Relaxed surfaces of LiTi2O4 (Fd-3m)

Miller indices refer to the conventional cell with roughly a = 8.4 Å. A slab's termination, or an adsorbate's site, needn't be the most stable one. Unless it was free, the lattice is the bulk crystal's, which may come from another functional.

A (100) slab with O added as an adsorbate (8 Li, 33 O and 16 Ti atoms), relaxed in RPBE with the first 29 atoms held:
57
Lattice="8.5227 0 0 0 8.5227 0 0 0 23.2227" pbc="T T F"
Li 1.065 7.457 6.57
O 1.953 2.287 7.058
O 0.178 4.105 7.058
O 6.236 6.57 7.058
O 4.417 8.345 7.058
O 8.381 0.142 7.232
O 2.272 6.25 7.232
O 6.556 1.967 7.276
O 4.097 4.425 7.276
Ti 0.013 2.247 7.351
Ti 2.118 4.145 7.351
Ti 4.378 6.405 7.351
Ti 6.275 8.51 7.351
Li 3.24 1.109 8.044
Li 7.413 5.283 8.044
O 6.476 0.095 9.219
O 8.428 2.046 9.219
O 2.225 4.346 9.219
O 4.177 6.297 9.219
Ti 6.355 2.167 9.276
Ti 4.298 4.225 9.276
Ti 2.092 6.43 9.293
Ti 0.038 8.484 9.293
O 4.367 2.236 9.4
O 6.286 4.156 9.4
O 0.11 6.502 9.376
O 2.021 8.413 9.376
Li 1.065 3.196 10.361
Li 5.327 7.457 10.361
O 6.288 2.243 11.343
O 4.4 4.141 11.329
O 2.022 6.499 11.341
O 0.111 8.376 11.315
Ti 4.294 2.21 11.449
Ti 6.497 4.194 11.442
O 8.381 4.403 11.38
Ti 2.076 8.499 11.445
O 4.157 0.092 11.482
O 2.214 2.062 11.5
Ti 0.066 6.316 11.48
O 6.485 6.315 11.493
Li 7.511 1.008 12.674
Li 3.132 5.324 12.756
Ti 6.361 6.509 13.342
Ti 4.262 8.427 13.339
O 2.311 0.187 13.412
O 4.181 1.99 13.436
Ti 1.94 2.238 13.377
O 6.47 4.406 13.422
O 8.326 6.245 13.413
O 0.151 2.274 13.621
O 4.432 6.565 13.62
O 6.205 8.36 13.605
O 2.013 4.028 13.77
Ti 8.521 4.273 14.082
Li 5.36 3.19 14.288
O 8.231 4.314 15.701

A (100) slab (8 Li, 32 O and 16 Ti atoms), relaxed in RPBE with the first 29 atoms held:
56
Lattice="8.5227 0 0 0 8.5227 0 0 0 23.2227" pbc="T T F"
Li 1.065 7.457 6.57
O 1.953 2.287 7.058
O 0.178 4.105 7.058
O 6.236 6.57 7.058
O 4.417 8.345 7.058
O 8.381 0.142 7.232
O 2.272 6.25 7.232
O 6.556 1.967 7.276
O 4.097 4.425 7.276
Ti 0.013 2.247 7.351
Ti 2.118 4.145 7.351
Ti 4.378 6.405 7.351
Ti 6.275 8.51 7.351
Li 3.24 1.109 8.044
Li 7.413 5.283 8.044
O 6.476 0.095 9.219
O 8.428 2.046 9.219
O 2.225 4.346 9.219
O 4.177 6.297 9.219
Ti 6.355 2.167 9.276
Ti 4.298 4.225 9.276
Ti 2.092 6.43 9.293
Ti 0.038 8.484 9.293
O 4.367 2.236 9.4
O 6.286 4.156 9.4
O 0.11 6.502 9.376
O 2.021 8.413 9.376
Li 1.065 3.196 10.361
Li 5.327 7.457 10.361
O 6.281 2.239 11.346
O 4.372 4.15 11.35
O 2.024 6.496 11.322
O 0.104 8.416 11.323
Ti 4.3 2.167 11.429
Ti 6.354 4.221 11.429
Ti 0.035 6.431 11.447
Ti 2.093 8.486 11.447
O 4.166 0.085 11.502
O 2.214 2.034 11.5
O 8.438 4.355 11.504
O 6.485 6.307 11.5
Li 7.491 1.032 12.688
Li 3.14 5.38 12.667
O 2.294 0.165 13.448
Ti 2.011 2.139 13.367
Ti 0.117 4.248 13.37
O 8.358 6.227 13.443
Ti 6.375 6.506 13.366
Ti 4.278 8.411 13.371
O 4.115 1.992 13.49
O 6.526 4.409 13.491
O 0.155 2.31 13.666
O 1.976 4.083 13.657
O 4.437 6.546 13.656
O 6.213 8.366 13.666
Li 5.233 3.286 14.147
